Relaxed structures from a DFT study of an N vacancy near the interface of Si3N4 on Si(111)

They can include metastable forms and reference structures, such as a clean host or a free molecule. Learned potentials proposed many of the starting structures, and made any amorphous part.

A periodic cell (H50N165Si344, net moment 1 μB), relaxed in HSE06:
559
Lattice="11.5491 13.3358 0 -11.5491 13.3358 0 -0.9832 0.6514 26.3475" pbc="T T T"
Si -4.054 19.792 0.431
Si -0.372 20.018 0.445
Si 1.622 3.387 0.492
Si -4.106 6.498 0.46
Si -0.391 6.678 0.467
Si 1.57 16.691 0.5
Si 3.637 6.906 0.559
Si 3.619 20.254 0.592
Si -5.855 10.201 0.708
Si 1.799 10.161 0.66
Si 5.7 10.189 0.717
Si 11.238 13.653 0.726
Si -6.24 16.921 0.699
Si 5.272 16.945 0.699
Si 1.792 23.538 0.654
Si -8.04 13.527 0.774
Si 3.519 13.51 0.798
Si -0.282 13.58 0.787
Si -2.22 10.217 0.93
Si -2.141 16.695 0.917
Si -2.223 23.57 0.923
Si -2.199 3.385 1.001
Si -4.029 13.509 1.117
Si 1.661 5.683 1.184
Si 7.502 13.529 1.154
Si 1.653 19.002 1.192
Si -0.218 22.34 1.236
Si -0.22 8.988 1.261
Si -4.069 8.841 1.388
Si 7.497 8.826 1.373
Si -7.861 9.104 1.453
Si 3.702 9.081 1.454
Si -9.958 12.408 1.5
Si -6.059 12.404 1.535
Si 1.619 12.361 1.533
Si -6.064 19.086 1.502
Si 5.458 19.097 1.541
Si -2.207 5.663 1.597
Si 5.495 12.389 1.56
Si -8.045 15.724 1.568
Si 3.485 15.717 1.56
Si -4.24 15.807 1.552
Si 7.263 15.821 1.613
Si -2.169 18.966 1.566
Si -0.214 2.413 1.716
Si -0.22 15.699 1.735
Si -2.107 12.395 1.81
Si 9.447 12.423 1.794
Si 1.683 5.688 3.666
Si -0.214 9.009 3.717
Si 1.681 19.02 3.671
Si -0.212 22.348 3.699
Si -4.092 8.976 3.791
Si 3.65 9.046 3.815
Si 7.464 8.973 3.778
Si -7.903 9.057 3.812
Si -2.186 5.712 3.934
Si -9.906 12.401 3.867
Si -6.046 12.412 3.877
Si 1.656 12.381 3.892
Si 5.502 12.405 3.898
Si -7.979 15.727 3.911
Si 3.564 15.725 3.909
Si -4.134 15.757 3.904
Si 7.396 15.757 3.948
Si -2.172 19.038 3.907
Si -6.015 19.081 3.87
Si 5.524 19.081 3.9
Si -0.233 2.382 4.025
Si -0.236 15.71 4.039
Si -2.116 12.381 4.088
Si 9.44 12.39 4.075
Si 1.705 7.902 4.536
Si 1.703 21.241 4.528
Si 3.586 4.623 4.624
Si -2.14 7.949 4.622
Si -4.118 11.241 4.602
Si 7.441 11.241 4.596
Si -7.961 11.277 4.606
Si 3.596 11.26 4.628
Si 3.579 17.953 4.638
Si -2.133 21.278 4.603
Si -0.219 4.63 4.654
Si 5.542 7.949 4.669
Si -6.016 7.955 4.678
Si -0.204 11.202 4.69
Si -9.865 14.597 4.745
Si -6.039 14.63 4.687
Si -2.209 14.633 4.747
Si 1.686 14.588 4.749
Si 5.495 14.624 4.71
Si 9.343 14.639 4.748
Si -4.108 17.957 4.693
Si -0.216 17.959 4.657
Si 7.432 17.961 4.722
Si -0.202 24.542 4.678
Si 1.698 7.907 6.93
Si -7.949 11.277 6.949
Si 1.7 21.244 6.922
Si -0.25 4.609 7.019
Si -2.166 7.939 6.987
Si -6.029 7.955 7.03
Si 5.523 7.953 7.022
Si -4.133 11.273 6.974
Si -0.229 11.265 7.028
Si 3.602 11.269 6.968
Si 7.421 11.274 6.971
Si -6.025 14.626 7.041
Si -7.953 17.938 7.012
Si -4.097 17.948 7.04
Si -0.247 17.941 7.02
Si 3.593 17.934 7.024
Si -2.162 21.272 6.97
Si -0.227 24.604 7.018
Si -4.101 4.616 7.064
Si -9.865 14.61 7.089
Si -2.208 14.615 7.093
Si 1.685 14.605 7.093
Si 5.516 14.623 7.06
Si 9.344 14.618 7.095
Si 1.697 10.14 7.722
Si -2.192 10.173 7.715
Si -2.188 23.506 7.705
Si 1.699 23.479 7.71
Si 1.663 3.514 7.847
Si -4.108 6.841 7.796
Si -0.23 6.826 7.76
Si 3.611 6.81 7.797
Si -6.046 10.185 7.8
Si 5.51 10.181 7.802
Si -11.804 13.511 7.838
Si -7.928 13.474 7.789
Si -0.256 13.51 7.84
Si 3.617 13.468 7.806
Si -6.01 16.848 7.849
Si 3.609 20.145 7.8
Si -4.103 20.174 7.779
Si -0.226 20.162 7.752
Si -2.182 3.497 7.868
Si -4.138 13.485 7.86
Si 7.413 13.486 7.864
Si -2.183 16.831 7.858
Si 1.662 16.844 7.854
Si 5.536 16.846 7.866
Si -2.199 10.176 10.037
Si 1.689 10.176 10.045
Si -2.197 23.512 10.028
Si 1.693 23.514 10.033
Si -4.135 6.827 10.145
Si -0.235 6.816 10.108
Si -7.916 13.464 10.124
Si 3.631 13.464 10.14
Si -4.133 20.162 10.129
Si -0.229 20.153 10.098
Si -2.203 3.474 10.245
Si 1.647 3.519 10.224
Si 3.623 6.785 10.165
Si -6.053 10.187 10.162
Si 5.498 10.186 10.165
Si -11.802 13.549 10.209
Si -0.254 13.548 10.211
Si -5.981 16.845 10.236
Si -2.202 16.808 10.234
Si 1.647 16.852 10.23
Si 3.625 20.12 10.169
Si -4.15 13.478 10.253
Si 7.401 13.481 10.261
Si 5.568 16.844 10.253
Si -0.252 9.075 10.718
Si -0.248 22.414 10.704
Si -7.988 9.024 10.835
Si 3.56 9.023 10.838
Si -4.104 9.064 10.84
Si -7.937 15.695 10.827
Si 3.612 15.696 10.846
Si -4.101 22.398 10.831
Si -2.194 5.736 10.873
Si -9.852 12.392 10.87
Si -2.175 12.366 10.881
Si 1.694 12.392 10.88
Si 9.376 12.364 10.88
Si -2.19 19.072 10.851
Si 1.682 5.755 11.01
Si 1.685 19.089 11.008
Si -0.275 2.44 11.118
Si -6.076 12.362 11.109
Si 5.475 12.361 11.117
Si -4.104 15.679 11.149
Si -0.277 15.774 11.118
Si -6.003 19.059 11.095
Si 5.546 19.058 11.112
Si 7.446 15.681 11.168
Si -0.29 9.081 13.006
Si -0.284 22.419 12.991
Si -7.953 15.691 13.124
Si 3.599 15.696 13.145
Si -4.16 22.417 13.149
Si 3.471 22.385 13.148
Si -2.207 5.803 13.193
Si 3.465 9.046 13.152
Si -4.161 9.083 13.158
Si -2.175 12.344 13.204
Si 9.376 12.345 13.202
Si -9.882 12.449 13.209
Si 1.664 12.452 13.218
Si -2.2 19.135 13.167
Si 1.762 5.809 13.4
Si 1.77 19.143 13.397
Si -6.156 12.322 13.546
Si -5.969 19.073 13.537
Si -0.303 2.571 13.555
Si 5.393 12.322 13.556
Si -4.09 15.635 13.62
Si 7.462 15.641 13.648
Si -0.303 15.904 13.554
Si 5.582 19.072 13.56
Si -2.189 21.377 13.85
Si -2.194 8.045 13.877
Si -0.207 11.255 13.892
Si -0.204 24.59 13.888
Si -6.122 8.094 14.003
Si 5.427 8.095 13.997
Si 7.445 11.249 14.011
Si -4.107 11.252 14.013
Si -9.887 14.7 14.025
Si 1.663 14.704 14.036
Si 1.517 8.066 14.079
Si -7.918 17.817 14.083
Si 3.632 17.82 14.113
Si 1.525 21.404 14.064
Si -0.265 5.037 14.206
Si -8.163 11.122 14.175
Si 3.383 11.12 14.177
Si -0.261 18.371 14.189
Si -3.929 4.657 14.341
Si -2.023 14.4 14.293
Si 9.527 14.402 14.292
Si -6.239 14.553 14.332
Si -3.93 17.984 14.292
Si 5.31 14.553 14.351
H -3.926 11.062 15.484
H 7.632 11.052 15.481
N -1.885 8.223 15.595
N -6.169 8.703 15.624
N 5.385 8.713 15.615
N 0.138 11.226 15.631
N -1.867 21.563 15.565
N 0.145 24.56 15.628
N -9.593 14.777 15.731
N 1.949 14.789 15.743
N -8.035 17.211 15.684
N 3.508 17.226 15.72
N -0.563 5.878 15.815
N 1.023 8.436 15.798
N -8.549 10.454 15.816
N 2.994 10.45 15.817
H -4.45 15.428 15.77
H 7.066 15.503 15.806
N -0.561 19.216 15.795
N 1.038 21.772 15.783
N -1.716 13.583 15.857
N 9.838 13.585 15.852
H -2.159 22.468 15.918
N -3.483 4.819 16.037
H -2.193 9.117 15.963
N -3.479 18.132 15.983
N -6.771 14.573 16.063
N 4.77 14.579 16.078
H -5.412 8.363 16.211
H 6.148 8.384 16.2
Si -0.438 7.621 16.313
Si 1.32 10.11 16.324
Si -8.212 15.574 16.305
Si 3.33 15.583 16.326
Si -0.423 20.959 16.287
Si 1.327 23.445 16.321
H -10.019 14.11 16.377
H 1.523 14.119 16.387
Si -1.857 5.023 16.635
Si -7.25 9.569 16.634
Si 4.303 9.576 16.631
H -0.308 16.564 16.649
Si -1.867 18.367 16.599
H -0.318 3.203 16.664
Si -0.595 12.398 16.665
Si -0.59 25.736 16.66
N -1.293 3.404 16.843
N -4.382 15.557 16.777
N 7.138 15.603 16.816
N -1.285 16.755 16.828
Si -2.792 13.376 17.202
Si 8.757 13.372 17.194
Si -4.456 17.259 17.204
N -4.512 13.013 17.283
N 7.031 13.035 17.273
Si 7.083 17.294 17.271
Si -7.535 17.722 17.271
Si 4 17.728 17.317
Si -5.609 14.485 17.371
Si 5.931 14.506 17.389
H -3.408 21.296 17.446
H 3.26 7.623 17.522
H -3.378 7.906 17.538
N -5.925 17.922 17.478
N 5.607 17.959 17.525
H 3.205 20.967 17.515
H -8.027 12.412 17.578
H 3.506 12.427 17.582
H 1.998 5.457 17.654
N -6.331 10.563 17.691
N 5.214 10.585 17.677
N -1.891 11.921 17.674
N -10.903 13.05 17.734
N 0.64 13.056 17.736
H 1.956 18.718 17.735
N -1.888 25.257 17.661
N 3.689 8.501 17.8
N 3.657 21.833 17.794
N -8.296 16.205 17.887
N 3.243 16.197 17.914
N 2.935 5.53 18.03
N -0.718 8.168 18.045
N 0.987 10.407 18.025
Si -4.942 11.506 18.05
Si 6.599 11.532 18.039
N -0.717 21.518 18.009
N 0.997 23.733 18.025
N 2.891 18.831 18.103
N -2.056 19.205 18.093
N -1.995 5.83 18.15
H -11.245 13.881 18.207
H 0.295 13.887 18.206
Si -1.92 2.73 18.277
Si -1.913 16.073 18.255
Si -2.313 20.848 18.295
Si -2.287 7.456 18.393
N -2.152 14.397 18.432
N 9.377 14.391 18.425
N -3.704 10.368 18.544
N 7.833 10.397 18.52
N -8.327 12.15 18.51
N 3.211 12.159 18.514
N -3.385 3.63 18.642
N -3.397 16.951 18.585
Si -9.992 11.932 18.71
Si 1.547 11.94 18.717
H -1.505 5.389 18.919
H -1.566 18.781 18.872
Si 0.08 9.348 19.041
N -6.417 14.767 19.012
N 5.116 14.776 19.034
Si 0.078 22.678 19.037
H 0.137 3.534 19.138
Si -2.312 11.227 19.148
H 0.122 16.936 19.111
Si -2.315 24.568 19.135
Si -7.102 11.144 19.187
Si 4.443 11.154 19.176
Si -7.142 8.363 19.314
Si 4.456 8.372 19.317
N -0.608 2.91 19.416
N -5.444 8.111 19.394
Si -7.785 15.895 19.449
N -0.608 16.302 19.405
N -5.407 21.448 19.419
N -5.67 12.062 19.494
N 5.87 12.074 19.489
H -4.212 14.449 19.541
H 7.325 14.439 19.539
Si 3.739 15.892 19.483
Si 3.065 5.585 19.74
Si -4.222 9.254 19.682
Si -4.228 22.63 19.668
Si 3.054 18.875 19.816
Si -2.857 14.03 19.94
Si 8.684 14.018 19.936
H -9.9 15.066 19.936
N -3.047 21.229 19.895
N -3.086 7.786 19.992
N -1.207 10.167 20.01
H 1.593 15.079 19.974
N -1.204 23.518 20.004
N 3.694 7.127 20.15
Si -3.827 17.515 20.1
Si -3.76 4.179 20.181
Si -5.975 13.583 20.173
Si 5.579 13.591 20.178
N 3.654 20.45 20.157
N -4.944 5.414 20.305
N -7.443 9.802 20.272
N 4.125 9.814 20.267
N 8.584 12.345 20.305
N -2.953 12.353 20.321
N -7.5 17.507 20.265
N 4.07 17.478 20.301
N -4.973 18.781 20.257
N 1.178 9.008 20.353
N -10.026 11.954 20.445
N 1.158 22.306 20.364
N 1.515 6.115 20.529
Si -4.722 7.013 20.482
N 1.509 11.973 20.454
N -9.093 15.31 20.503
N 2.381 15.375 20.542
Si -4.615 20.362 20.507
N 1.523 19.352 20.675
H -2.395 21.364 20.665
Si 2.195 7.694 20.828
H -2.48 7.895 20.811
N -2.267 4.528 20.939
Si -1.257 16.592 20.935
N -2.334 17.905 20.852
Si 2.158 20.979 20.871
Si -1.174 3.168 20.992
N -2.389 15.225 21.131
N -4.346 9.938 21.218
N 7.21 9.951 21.221
N 9.178 15.159 21.151
N -4.812 16.585 21.187
N 6.777 16.569 21.234
Si 5.514 17.744 21.24
Si -6.059 17.781 21.208
N -7.171 12.958 21.279
N 4.367 12.993 21.28
Si 1.366 10.488 21.375
Si 1.358 23.81 21.367
Si -8.772 12.496 21.631
Si 2.771 12.516 21.634
N -4.973 14.01 21.562
N 6.592 13.981 21.567
Si -3.805 11.551 21.712
Si 7.725 11.576 21.708
N 0.324 3.919 21.779
Si -1.332 10.103 21.787
Si -1.347 23.489 21.79
Si 0.659 5.577 21.898
Si -3.948 15.339 21.949
Si -2.425 19.177 21.941
Si -7.795 9.623 22.04
Si 3.772 9.646 22.033
Si 7.623 15.3 21.974
N 0.001 17.264 21.986
Si 0.605 18.868 22.043
N -5.009 7.354 22.154
Si -9.443 15.285 22.216
N -4.989 20.694 22.179
N -8.814 10.917 22.342
N 2.749 10.937 22.337
Si 2.044 15.284 22.263
N 2.717 8.267 22.375
N -0.861 19.72 22.405
N 2.704 21.574 22.397
Si -2.111 5.036 22.529
N -0.839 6.211 22.526
Si -4.945 8.977 22.547
N 0.153 10.437 22.523
N 0.142 23.819 22.513
N -2.425 11.169 22.599
Si -6.044 13.154 22.574
Si 5.495 13.157 22.578
Si -4.93 22.323 22.556
N -2.439 24.56 22.603
N -1.936 8.702 22.76
N -9.097 13.668 22.785
N 2.437 13.675 22.8
N -1.941 22.1 22.788
N -6.337 18.329 22.866
N 5.207 18.321 22.877
N -5.012 11.897 22.999
N 6.513 11.895 23.004
H 2.602 5.483 23.102
N -6.472 9.549 23.061
N 5.084 9.546 23.065
N 0.548 15.186 23.214
N -10.917 15.266 23.189
N -8.182 16.025 23.248
N -3.479 5.511 23.33
N 1.684 5.883 23.277
N 3.303 16.035 23.28
N -3.418 18.783 23.256
N -1.586 3.615 23.41
Si -5.079 6.107 23.395
N 1.618 19.22 23.403
Si -5.034 19.417 23.394
Si 0.111 3.528 23.484
N -3.661 15.256 23.636
Si -0.293 16.642 23.57
Si -1.066 7.478 23.656
N 7.816 15.259 23.673
Si -1.022 20.893 23.654
Si 1.97 7.542 23.772
Si -2.643 9.927 23.789
Si 1.977 20.875 23.809
Si -2.647 23.327 23.806
N -6.545 13.927 24.021
N 4.985 13.929 24.019
Si -8.217 14.417 24.037
Si 3.326 14.425 24.044
Si -7.116 17.184 23.993
Si 4.361 17.223 23.997
N 0.425 8.207 24.139
N -4.262 9.542 24.075
Si -5.605 10.66 24.06
Si 5.934 10.663 24.069
N -4.258 22.901 24.09
Si 0.189 9.943 24.18
H 1.566 18.583 24.194
N 0.451 21.622 24.161
Si 0.199 23.349 24.177
Si -5.122 14.878 24.544
Si -2.412 2.676 24.593
Si 6.362 14.9 24.569
Si -2.272 15.921 24.55
N -5.872 16.341 24.842
H 3.904 7.965 24.95
N -1.378 10.167 24.91
Si 0.634 15 24.93
Si -10.935 15.058 24.898
N 5.573 16.342 24.877
Si -3.066 18.993 24.912
N -1.37 23.579 24.913
Si -3.184 5.701 25.01
H 2.028 11.184 24.968
H -9.511 11.252 24.976
H 3.905 21.316 24.991
N -1.859 6.874 25.137
N -4.711 19.72 25.142
N -1.789 20.201 25.098
N 0.649 3.496 25.159
N -4.806 6.447 25.161
N 2.968 7.641 25.164
H -6.573 12.262 25.226
H 4.943 12.257 25.233
N 0.554 16.81 25.15
H -5.196 17.029 25.165
H 6.239 17.027 25.227
N 2.973 20.978 25.202
N 1.134 10.823 25.273
H -1.413 11.095 25.313
H -8.18 18.86 25.318
H 3.493 19.006 25.314
N 1.14 24.231 25.27
H -1.403 24.505 25.318
N -1.175 1.477 25.35
N -6.48 11.256 25.374
N 5.053 11.255 25.382
N -9.361 14.341 25.387
N 2.206 14.329 25.408
N -1.123 14.675 25.413
N -7.64 18.007 25.387
N 3.859 18.064 25.396
N -2.838 17.346 25.518
N -2.995 4.038 25.603
H -3.833 13.312 25.584
H 7.674 13.363 25.6
H -3.397 11.263 25.843
H 8.136 11.285 25.838
N -4.418 14.096 25.84
N 7.083 14.139 25.87
